Relaxed crystal structures

CoSiO3 (R-3), relaxed in r2SCAN+U:
{"group": "R-3", "cell": {"a": 4.742, "c": 13.845}, "sites": [["Co", "6c", 0, 0, 0.3621], ["Si", "6c", 0, 0, 0.1592], ["O", "18f", 0.3235, 0.0374, 0.2381]]}

Co2B2O5 (C2), relaxed in r2SCAN+U:
{"group": "C2", "cell": {"a": 11.041, "b": 4.754, "c": 4.677, "beta": 98.92}, "sites": [["Co", "4c", 0.7476, 0, 0.2595], ["B", "4c", 0.8942, 0.0316, 0.8488], ["O", "4c", 0.8399, 0.1723, 0.6064], ["O", "4c", 0.8367, 0.8129, 0.9649], ["O", "2a", 0, 0.1418, 0]]}
